Relaxed structures from a DFT study of MeSH adsorbed on Si(100)-(2×1), with one OH and one H on each dimer, and every OH on the same side of the row

They can include metastable forms and reference structures, such as a clean host or a free molecule. Learned potentials proposed many of the starting structures, and made any amorphous part.

A slab (CH28O4SSi56), relaxed in r2SCAN+rVV10 with the first 32 atoms held:
90
Lattice="10.8715 0 0 0 10.8715 0 0 0 32" pbc="T T F"
H 0.806 0.806 5.006
H 6.239 0.804 5
H 1.912 1.912 5.006
H 7.35 1.914 5
H 3.524 3.524 5.006
H 8.957 3.522 5
H 4.63 4.63 5.006
H 10.068 4.632 5
H 0.804 6.239 5
H 6.242 6.242 5.006
H 7.348 7.348 5.006
H 1.914 7.35 5
H 3.522 8.957 5
H 8.959 8.959 5.006
H 4.632 10.068 5
H 10.066 10.066 5.006
Si 0 0 5.928
Si 5.436 0 5.928
Si 2.718 2.718 5.928
Si 8.154 2.718 5.928
Si 0 5.436 5.928
Si 5.436 5.436 5.928
Si 2.718 8.154 5.928
Si 8.154 8.154 5.928
Si 4.077 1.359 7.287
Si 9.513 1.359 7.287
Si 1.359 4.077 7.287
Si 6.795 4.077 7.287
Si 4.077 6.795 7.287
Si 9.513 6.795 7.287
Si 1.359 9.513 7.287
Si 6.795 9.513 7.287
Si 8.133 0.025 8.645
Si 5.466 2.7 8.642
Si 10.847 2.739 8.645
Si 8.171 5.406 8.642
Si 2.697 5.46 8.643
Si 0.026 8.142 8.644
Si 5.411 8.175 8.644
Si 2.731 10.846 8.645
Si 1.341 1.346 9.928
Si 4.089 4.085 9.916
Si 6.785 6.782 9.917
Si 9.522 9.527 9.928
Si 6.804 1.367 10.082
Si 9.505 4.068 10.082
Si 1.364 6.804 10.076
Si 4.069 9.509 10.077
Si 2.751 2.686 11.201
Si 8.182 8.12 11.204
Si 10.854 0.013 11.292
Si 5.429 5.44 11.268
Si 8.163 2.71 11.508
Si 0 5.438 11.452
Si 2.718 8.154 11.493
Si 5.441 10.869 11.454
Si 1.447 3.988 12.631
Si 6.878 9.415 12.638
Si 4.019 1.415 12.72
Si 6.728 4.148 12.74
Si 9.454 6.854 12.723
Si 1.287 9.581 12.746
Si 9.563 1.292 12.828
Si 4.139 6.734 12.775
Si 2.225 0.506 13.942
Si 0.551 2.256 13.941
Si 4.927 3.217 13.933
Si 3.184 4.896 13.921
Si 7.653 5.949 13.939
Si 5.96 7.684 13.944
Si 10.364 8.649 13.949
Si 8.594 10.306 13.968
H 2.599 0.158 15.347
H 5.265 2.851 15.343
H 8.025 5.594 15.343
H 10.725 8.263 15.348
O 2.528 5.157 15.44
O 0.244 2.838 15.478
O 5.566 8.197 15.472
O 7.885 10.489 15.452
H 0.819 3.573 15.732
H 8.145 2.592 15.801
H 6.137 8.905 15.8
H 3.05 5.674 16.06
H 8.384 0.053 16.182
C 8.144 2.722 16.882
H 10.27 1.709 17.069
H 8.539 3.701 17.138
H 7.125 2.631 17.252
S 9.113 1.417 17.694

A slab (CH28O4SSi56), relaxed in r2SCAN+rVV10 with the first 32 atoms held:
90
Lattice="10.8715 0 0 0 10.8715 0 0 0 32" pbc="T T F"
H 0.806 0.806 5.006
H 6.239 0.804 5
H 1.912 1.912 5.006
H 7.35 1.914 5
H 3.524 3.524 5.006
H 8.957 3.522 5
H 4.63 4.63 5.006
H 10.068 4.632 5
H 0.804 6.239 5
H 6.242 6.242 5.006
H 7.348 7.348 5.006
H 1.914 7.35 5
H 3.522 8.957 5
H 8.959 8.959 5.006
H 4.632 10.068 5
H 10.066 10.066 5.006
Si 0 0 5.928
Si 5.436 0 5.928
Si 2.718 2.718 5.928
Si 8.154 2.718 5.928
Si 0 5.436 5.928
Si 5.436 5.436 5.928
Si 2.718 8.154 5.928
Si 8.154 8.154 5.928
Si 4.077 1.359 7.287
Si 9.513 1.359 7.287
Si 1.359 4.077 7.287
Si 6.795 4.077 7.287
Si 4.077 6.795 7.287
Si 9.513 6.795 7.287
Si 1.359 9.513 7.287
Si 6.795 9.513 7.287
Si 8.129 0.022 8.645
Si 5.454 2.689 8.642
Si 10.85 2.743 8.644
Si 8.179 5.422 8.644
Si 2.694 5.457 8.644
Si 0.014 8.129 8.644
Si 5.415 8.178 8.645
Si 2.747 10.854 8.643
Si 1.369 1.367 9.919
Si 4.069 4.067 9.918
Si 6.803 6.807 9.926
Si 9.498 9.503 9.927
Si 6.788 1.352 10.081
Si 9.517 4.085 10.077
Si 1.353 6.793 10.077
Si 4.085 9.52 10.081
Si 5.461 5.407 11.21
Si 0.027 10.845 11.209
Si 2.715 2.721 11.266
Si 8.14 8.164 11.283
Si 8.155 2.718 11.456
Si 0.002 5.437 11.491
Si 2.722 8.152 11.457
Si 5.444 10.864 11.503
Si 9.595 1.271 12.649
Si 4.012 1.429 12.74
Si 6.737 4.138 12.723
Si 4.159 6.703 12.651
Si 9.443 6.865 12.743
Si 1.298 9.57 12.721
Si 1.423 4.015 12.768
Si 6.849 9.443 12.81
Si 2.206 0.502 13.931
Si 0.468 2.186 13.925
Si 4.935 3.232 13.938
Si 3.24 4.963 13.943
Si 7.649 5.932 13.946
Si 10.375 8.661 13.946
Si 8.69 10.402 13.947
Si 5.888 7.596 13.964
H 2.538 0.139 15.343
H 5.306 2.881 15.343
H 8.009 5.549 15.346
H 10.753 8.307 15.347
O 8.323 0.079 15.476
O 10.717 2.469 15.451
O 2.834 5.46 15.476
O 5.219 7.809 15.466
H 8.924 0.756 15.811
H 3.399 6.166 15.815
H 0.373 3.015 16.041
H 6.05 0.477 16.14
H 5.759 8.254 16.156
H 4.564 10.433 16.473
C 5.443 0.022 16.92
H 5.155 0.78 17.645
S 6.511 9.64 17.686
H 5.601 9.169 18.558

A slab (CH28O4SSi56), relaxed in r2SCAN+rVV10 with the first 32 atoms held:
90
Lattice="10.8715 0 0 0 10.8715 0 0 0 32" pbc="T T F"
H 0.806 0.806 5.006
H 6.239 0.804 5
H 1.912 1.912 5.006
H 7.35 1.914 5
H 3.524 3.524 5.006
H 8.957 3.522 5
H 4.63 4.63 5.006
H 10.068 4.632 5
H 0.804 6.239 5
H 6.242 6.242 5.006
H 7.348 7.348 5.006
H 1.914 7.35 5
H 3.522 8.957 5
H 8.959 8.959 5.006
H 4.632 10.068 5
H 10.066 10.066 5.006
Si 0 0 5.928
Si 5.436 0 5.928
Si 2.718 2.718 5.928
Si 8.154 2.718 5.928
Si 0 5.436 5.928
Si 5.436 5.436 5.928
Si 2.718 8.154 5.928
Si 8.154 8.154 5.928
Si 4.077 1.359 7.287
Si 9.513 1.359 7.287
Si 1.359 4.077 7.287
Si 6.795 4.077 7.287
Si 4.077 6.795 7.287
Si 9.513 6.795 7.287
Si 1.359 9.513 7.287
Si 6.795 9.513 7.287
Si 8.133 0.024 8.645
Si 5.463 2.7 8.643
Si 10.848 2.739 8.645
Si 8.173 5.408 8.642
Si 2.696 5.46 8.644
Si 0.025 8.139 8.644
Si 5.411 8.177 8.643
Si 2.732 10.848 8.645
Si 1.346 1.351 9.928
Si 4.085 4.083 9.919
Si 6.789 6.787 9.916
Si 9.52 9.522 9.926
Si 6.8 1.364 10.081
Si 9.509 4.072 10.081
Si 1.363 6.803 10.079
Si 4.071 9.512 10.078
Si 2.744 2.694 11.216
Si 8.178 8.126 11.214
Si 10.86 0.007 11.278
Si 5.434 5.439 11.258
Si 8.163 2.71 11.495
Si 0.003 5.437 11.461
Si 2.718 8.157 11.491
Si 5.44 10.868 11.462
Si 4.016 1.416 12.726
Si 1.442 3.991 12.661
Si 6.732 4.147 12.729
Si 9.456 6.858 12.727
Si 6.878 9.42 12.66
Si 1.288 9.585 12.746
Si 9.568 1.288 12.796
Si 4.144 6.731 12.759
Si 2.218 0.512 13.949
Si 0.525 2.248 13.949
Si 4.931 3.223 13.927
Si 3.194 4.91 13.928
Si 7.656 5.943 13.937
Si 5.957 7.673 13.944
Si 10.363 8.655 13.951
Si 8.606 10.328 13.967
H 5.285 2.868 15.336
H 8.024 5.575 15.341
H 10.727 8.271 15.349
H 2.594 0.156 15.351
O 0.119 2.778 15.473
O 2.592 5.215 15.456
O 5.533 8.154 15.478
O 7.96 10.573 15.472
H 0.691 3.467 15.831
H 6.097 8.849 15.84
H 8.313 0.44 16.018
H 3.106 5.807 16.013
H 8.31 3.034 16.098
H 6.23 1.609 17.146
S 8.565 2.286 17.184
C 6.867 2.18 17.817
H 6.452 3.172 17.979
H 6.932 1.665 18.774
